Relaxed surfaces of Ti9O17 (C2/m)

Miller indices refer to the conventional cell with roughly a = 10.1 Å, b = 3.8 Å, c = 15.4 Å, beta = 91.8°. A slab's termination, or an adsorbate's site, needn't be the most stable one. Unless it was free, the lattice is the bulk crystal's, which may come from another functional.

A (001) slab (17 O and 9 Ti atoms, net moment 1.7 μB), relaxed in r2SCAN:
26
Lattice="3.7863 0 0 -1.8932 4.9983 0 0 0 29.1265" pbc="T T F"
O 0 0.903 7.36
O 0 3.811 7.98
Ti 1.893 4.285 8.225
Ti 0 2.019 8.785
O 1.893 2.385 8.875
O 0 0.215 9.744
O 0 2.479 10.938
O 1.893 0.238 11.721
Ti 0 0.687 11.695
Ti 0 3.386 12.519
O 1.893 3.882 12.817
O 0 1.683 13.357
Ti 0 0 14.563
O 1.893 0 14.563
O 1.893 3.315 15.769
O 0 1.116 16.309
Ti 1.893 1.613 16.607
Ti 1.893 4.311 17.432
O 0 4.761 17.406
O 1.893 2.519 18.188
O 1.893 4.783 19.382
O 0 2.614 20.251
Ti 1.893 2.98 20.342
Ti 0 0.713 20.901
O 1.893 1.188 21.146
O 1.893 4.095 21.767

A (102) slab (68 O and 36 Ti atoms, net moment 4.8 μB), relaxed in r2SCAN with the first 42 atoms held:
104
Lattice="3.7863 0 0 0 25.4063 0 0 0 27.4908" pbc="T T F"
Ti 0 6.214 11.605
O 1.893 6.56 11.721
Ti 0 13.637 11.682
O 1.893 24.702 11.67
O 0 8.131 12.071
O 0 15.461 12.119
Ti 1.893 1.177 12.16
Ti 0 17.519 12.21
O 1.893 17.519 12.21
O 0 1.5 12.349
Ti 1.893 8.454 12.26
O 0 19.577 12.301
O 1.893 3.071 12.699
Ti 0 21.4 12.738
Ti 0 3.417 12.815
O 1.893 10.336 12.75
O 1.893 21.663 13.221
O 0 23.389 13.202
O 0 5.32 13.352
Ti 1.893 23.795 13.391
O 0 13.33 13.492
O 1.893 0.245 13.999
O 1.893 8.255 14.139
Ti 0 15.186 14.1
O 1.893 15.592 14.289
O 0 17.318 14.27
O 0 3.239 14.741
Ti 1.893 10.158 14.676
O 0 10.504 14.792
Ti 1.893 17.581 14.753
O 1.893 12.075 15.142
Ti 0 5.121 15.231
O 1.893 19.405 15.19
Ti 0 12.398 15.331
O 0 21.463 15.281
Ti 1.893 21.463 15.281
O 1.893 5.444 15.42
O 1.893 23.52 15.371
O 0 7.015 15.77
O 0 14.28 15.821
Ti 1.893 25.344 15.809
Ti 1.893 7.361 15.886
O 0 5.689 7.406
O 1.893 7.868 7.878
O 1.893 0.515 8.021
Ti 0 7.353 8.074
O 0 9.493 8.206
O 0 2.698 8.408
Ti 1.893 2.217 8.644
O 0 20.85 8.592
Ti 1.893 9.756 8.655
O 1.893 4.241 8.91
Ti 0 4.623 8.969
O 1.893 23.006 9.028
O 1.893 11.586 9.097
Ti 0 22.551 9.233
Ti 1.893 13.902 9.345
O 1.893 15.815 9.299
O 0 13.824 9.586
O 0 24.543 9.579
Ti 1.893 24.914 9.586
O 0 6.57 9.692
O 1.893 19.406 10.005
Ti 0 19.862 10.147
Ti 1.893 17.352 10.195
O 0 17.813 10.168
O 1.893 1.46 10.284
O 1.893 9.394 10.424
O 0 21.733 10.895
O 0 4.386 11.009
Ti 1.893 11.281 11.025
O 0 11.64 11.258
O 1.893 13.354 11.316
O 0 0.221 16.175
O 1.893 1.935 16.233
Ti 0 2.294 16.466
O 1.893 9.189 16.482
O 1.893 17.248 16.595
O 0 4.181 17.067
O 0 12.115 17.207
Ti 1.893 19.12 17.344
O 1.893 21.169 17.323
Ti 0 21.629 17.296
O 0 19.575 17.486
O 1.893 7.005 17.799
Ti 0 14.068 17.904
O 1.893 14.439 17.912
O 1.893 25.158 17.905
Ti 0 25.079 18.146
O 0 23.166 18.192
Ti 1.893 16.43 18.258
O 0 1.989 18.394
Ti 1.893 8.952 18.522
O 0 15.975 18.462
O 0 9.334 18.581
Ti 0 3.819 18.836
Ti 0 11.358 18.847
O 1.893 18.131 18.899
O 1.893 10.877 19.083
O 1.893 4.083 19.285
Ti 1.893 6.222 19.417
O 0 13.06 19.47
O 0 5.707 19.612
O 1.893 7.886 20.085

A (10-1) slab (51 O and 27 Ti atoms, net moment 3.9 μB), relaxed in r2SCAN:
78
Lattice="3.7863 0 0 0 18.5076 0 0 0 28.1175" pbc="T T F"
O 0 4.668 7.4
Ti 1.893 4.569 7.835
O 1.893 2.655 7.918
O 0 8.523 8.01
O 1.893 6.463 8.492
Ti 1.893 8.441 8.468
O 0 12.431 8.735
O 1.893 10.34 9.099
Ti 1.893 12.276 9.172
Ti 1.893 2.437 9.669
O 1.893 4.268 9.765
O 0 16.424 9.777
O 1.893 18.216 9.85
O 1.893 14.25 9.886
O 0 1.846 9.958
Ti 1.893 16.147 10.215
O 1.893 8.147 10.329
Ti 0 18.317 10.271
Ti 1.893 6.217 10.385
O 0 6.099 10.769
Ti 1.893 9.988 11.018
O 1.893 11.954 11.014
O 0 9.902 11.404
O 1.893 2.073 11.719
Ti 1.893 13.769 11.711
O 1.893 15.801 11.984
O 0 13.643 12.149
O 0 18.435 12.087
Ti 0 2.018 12.177
O 1.893 5.885 12.352
Ti 0 5.792 12.723
O 0 3.872 12.821
O 1.893 9.673 12.986
O 0 7.634 13.417
Ti 0 9.515 13.35
O 1.893 13.768 13.885
O 0 11.463 14.01
Ti 0 18.348 14.018
O 0 1.674 14.108
Ti 0 13.296 14.099
O 0 15.822 14.059
Ti 1.893 15.822 14.059
O 1.893 17.876 14.232
O 0 5.502 14.701
Ti 0 3.621 14.767
O 1.893 3.463 15.131
O 0 9.264 15.296
Ti 0 7.345 15.394
O 1.893 7.252 15.766
Ti 0 11.119 15.94
O 0 13.209 16.03
O 0 18.001 15.969
O 1.893 15.843 16.133
O 1.893 11.064 16.399
Ti 1.893 17.875 16.407
O 0 3.234 16.714
O 1.893 1.183 17.104
Ti 1.893 3.149 17.099
O 0 7.038 17.349
Ti 1.893 6.919 17.733
O 1.893 4.989 17.788
Ti 0 13.327 17.847
Ti 1.893 15.497 17.903
O 0 11.29 18.16
O 1.893 17.394 18.232
O 1.893 13.428 18.268
O 0 15.22 18.341
O 1.893 8.868 18.352
Ti 1.893 10.7 18.449
Ti 1.893 0.861 18.946
O 1.893 2.797 19.019
O 0 0.705 19.382
Ti 1.893 4.695 19.649
O 1.893 6.673 19.625
O 0 4.614 20.108
O 1.893 10.482 20.199
Ti 1.893 8.567 20.282
O 0 8.469 20.718

A (20-3) slab (51 O and 27 Ti atoms, net moment 1.1 μB), relaxed in r2SCAN with the first 28 atoms held:
78
Lattice="3.7863 0 0 1.8932 21.6085 0 0 0 25.5401" pbc="T T F"
Ti 1.893 6.04 10.961
Ti 1.893 12.112 10.969
O 1.893 21.309 11.197
O 1.893 1.872 11.288
O 3.786 5.819 11.263
O 1.893 7.888 11.35
Ti 3.786 1.643 11.672
O 1.893 13.847 12.083
Ti 1.893 9.535 12.417
O 3.786 16.123 12.361
Ti 1.893 15.616 12.573
O 3.786 3.262 12.749
O 3.786 9.385 12.75
O 1.893 5.311 12.79
O 1.893 11.433 12.791
O 1.893 18.152 12.77
Ti 3.786 18.152 12.77
Ti 1.893 20.688 12.967
Ti 3.786 5.16 13.123
O 3.786 20.181 13.179
O 3.786 0.849 13.457
Ti 1.893 13.053 13.868
O 3.786 6.807 14.19
O 1.893 8.876 14.277
O 3.786 12.823 14.252
O 1.893 14.995 14.343
Ti 3.786 2.583 14.571
Ti 3.786 8.656 14.58
O 3.786 11.907 7.455
O 3.786 5.274 7.621
O 1.893 3.184 7.669
O 1.893 9.565 7.674
Ti 3.786 10.083 7.65
Ti 1.893 5.051 8.021
O 3.786 17.487 8.526
Ti 3.786 13.054 8.872
O 1.893 19.613 8.855
O 3.786 14.877 8.958
O 3.786 21.458 8.966
O 1.893 6.74 9.122
O 3.786 8.86 9.187
O 1.893 12.879 9.192
Ti 3.786 19.14 9.182
Ti 1.893 2.575 9.333
Ti 1.893 21.501 9.346
O 3.786 1.967 9.498
Ti 1.893 8.598 9.469
O 1.893 4.331 9.829
Ti 3.786 16.344 9.972
O 1.893 10.273 10.59
O 1.893 16.224 10.575
O 3.786 12.332 10.665
O 3.786 18.51 10.836
O 3.786 17.794 14.705
O 1.893 2.364 14.876
O 3.786 4.422 14.95
O 1.893 20.08 14.965
Ti 3.786 19.96 15.568
O 3.786 10.365 15.711
O 1.893 12.728 16.042
Ti 3.786 6.098 16.071
Ti 3.786 12.121 16.207
Ti 1.893 14.803 16.194
O 3.786 1.817 16.348
O 1.893 5.836 16.353
O 3.786 7.956 16.419
Ti 3.786 17.164 16.359
O 3.786 14.846 16.574
O 3.786 21.427 16.583
Ti 1.893 1.642 16.668
O 1.893 16.691 16.686
O 3.786 18.817 17.014
Ti 3.786 9.644 17.519
Ti 1.893 4.613 17.89
O 3.786 5.131 17.866
O 1.893 9.422 17.919
O 3.786 11.512 17.872
O 1.893 2.789 18.085

A (10-2) slab (68 O and 36 Ti atoms, net moment 4.3 μB), relaxed in r2SCAN with the first 45 atoms held:
104
Lattice="3.7863 0 0 0 25.3236 0 0 0 28.7543" pbc="T T F"
Ti 0 9.58 11.725
O 1.893 9.58 11.725
O 1.893 0.184 11.894
O 0 21.011 11.937
Ti 1.893 4.377 12.084
Ti 0 25.246 12.162
Ti 1.893 12.062 12.281
O 0 4.094 12.432
O 0 11.529 12.419
O 1.893 16.233 12.662
O 1.893 6.231 12.831
O 1.893 13.743 13.018
O 0 18.255 12.995
Ti 0 22.489 13.228
Ti 1.893 18.058 13.302
O 0 1.481 13.512
O 1.893 22.293 13.535
O 0 8.993 13.699
O 0 24.315 13.868
O 1.893 3.695 14.111
O 1.893 11.129 14.098
Ti 0 3.162 14.249
Ti 0 10.847 14.446
Ti 1.893 15.301 14.368
O 0 15.04 14.636
O 1.893 19.536 14.593
O 0 5.644 14.805
Ti 1.893 5.644 14.805
O 1.893 17.075 15.018
O 0 21.572 14.975
Ti 0 0.441 15.165
Ti 1.893 21.31 15.242
Ti 0 8.126 15.362
O 1.893 0.159 15.513
O 1.893 7.593 15.5
O 0 12.297 15.743
O 0 2.295 15.912
O 0 9.807 16.099
O 1.893 14.319 16.075
Ti 1.893 18.553 16.309
Ti 0 14.122 16.383
O 0 18.357 16.616
O 1.893 22.869 16.593
O 1.893 5.057 16.78
O 1.893 20.379 16.949
O 0 9.453 7.442
O 0 16.878 7.612
O 1.893 11.598 7.838
O 1.893 18.957 7.885
Ti 0 11.148 8.138
Ti 0 18.656 8.246
O 0 13.338 8.361
O 0 23.043 8.369
Ti 1.893 23.597 8.537
Ti 1.893 13.315 8.782
O 1.893 25.312 8.778
Ti 0 8.549 9.024
O 1.893 8.01 9.219
O 1.893 15.352 9.208
Ti 0 16.015 9.17
O 0 20.217 9.566
O 0 10.286 9.787
O 0 17.686 9.923
O 1.893 22.395 10.027
Ti 0 22 10.166
Ti 1.893 1.233 10.331
O 0 0.92 10.487
O 1.893 5.453 10.477
O 1.893 12.818 10.534
O 1.893 2.903 10.837
O 0 14.964 10.95
O 0 7.66 11.025
Ti 1.893 7.048 11.128
Ti 0 19.265 11.298
Ti 1.893 14.758 11.366
O 0 23.49 11.52
O 1.893 18.981 11.551
O 0 7.242 17.266
O 0 25.146 17.276
Ti 1.893 24.522 17.362
Ti 0 11.409 17.457
Ti 0 1.845 17.717
O 1.893 11.129 17.71
O 0 15.595 17.659
Ti 1.893 7.016 17.843
O 1.893 1.799 18.105
O 0 13.158 18.091
O 1.893 17.738 18.156
Ti 1.893 4.188 18.301
Ti 0 17.251 18.324
Ti 1.893 21.866 18.268
O 0 3.628 18.507
O 0 21.589 18.641
O 1.893 23.67 18.908
O 1.893 8.354 19.037
O 0 10.37 19.086
O 1.893 5.723 19.184
Ti 1.893 10.139 19.376
Ti 0 14.667 19.519
O 1.893 14.338 19.711
O 0 16.444 19.97
O 1.893 11.057 20.955
Ti 1.893 12.886 21.041
O 0 13.414 21.1

A (20-1) slab (51 O and 27 Ti atoms, net moment 5.1 μB), relaxed in r2SCAN:
78
Lattice="3.7863 0 0 1.8932 16.374 0 0 0 28.1523" pbc="T T F"
O 3.786 10.1 7.291
O 3.786 6.578 7.524
O 3.786 13.609 7.514
O 3.786 2.948 7.775
Ti 3.786 11.921 8.044
Ti 3.786 8.483 8.058
Ti 3.786 4.939 8.243
Ti 3.786 1.291 8.339
O 1.893 0.4 8.541
O 1.893 8.395 8.456
O 1.893 11.79 8.458
O 1.893 4.794 8.573
Ti 3.786 14.713 9.183
O 1.893 14.438 9.477
O 3.786 12.687 9.929
O 3.786 8.779 9.966
O 3.786 5.013 10.137
O 3.786 1.198 10.261
Ti 1.893 12.521 10.345
Ti 1.893 8.672 10.388
Ti 1.893 4.899 10.556
Ti 1.893 1.018 10.699
O 1.893 10.633 10.765
O 1.893 6.847 10.88
O 1.893 3.044 10.989
O 3.786 15.502 11.122
O 1.893 12.67 12.193
O 1.893 8.792 12.38
O 1.893 5.006 12.519
O 1.893 1.13 12.647
Ti 1.893 10.678 12.646
Ti 1.893 3.161 12.941
Ti 1.893 6.939 12.856
Ti 3.786 15.702 13.034
O 3.786 10.677 13.123
O 3.786 6.935 13.244
O 3.786 3.097 13.326
O 1.893 15.3 13.446
Ti 1.893 13.354 14.076
O 3.786 13.354 14.076
O 1.893 11.408 14.706
O 1.893 7.237 14.826
O 1.893 3.4 14.909
O 3.786 16.032 15.029
Ti 3.786 11.006 15.118
Ti 3.786 7.173 15.211
Ti 3.786 3.395 15.296
O 3.786 9.204 15.505
Ti 1.893 16.03 15.507
O 3.786 5.328 15.633
O 3.786 1.543 15.772
O 1.893 14.038 15.959
O 3.786 11.206 17.03
O 3.786 7.291 17.163
O 3.786 3.488 17.272
O 1.893 16.076 17.387
Ti 3.786 9.317 17.453
Ti 3.786 5.435 17.596
Ti 3.786 1.663 17.764
Ti 1.893 14.188 17.807
O 1.893 9.136 17.891
O 1.893 5.322 18.016
O 1.893 1.556 18.186
O 3.786 14.022 18.223
O 1.893 12.27 18.676
Ti 3.786 11.996 18.969
O 3.786 5.541 19.579
O 3.786 9.935 19.611
O 3.786 1.94 19.696
O 1.893 14.919 19.694
Ti 1.893 9.044 19.814
Ti 1.893 5.395 19.909
Ti 1.893 1.852 20.094
Ti 3.786 14.788 20.108
O 1.893 7.387 20.378
O 1.893 3.757 20.628
O 3.786 13.099 20.638
O 1.893 0.234 20.862
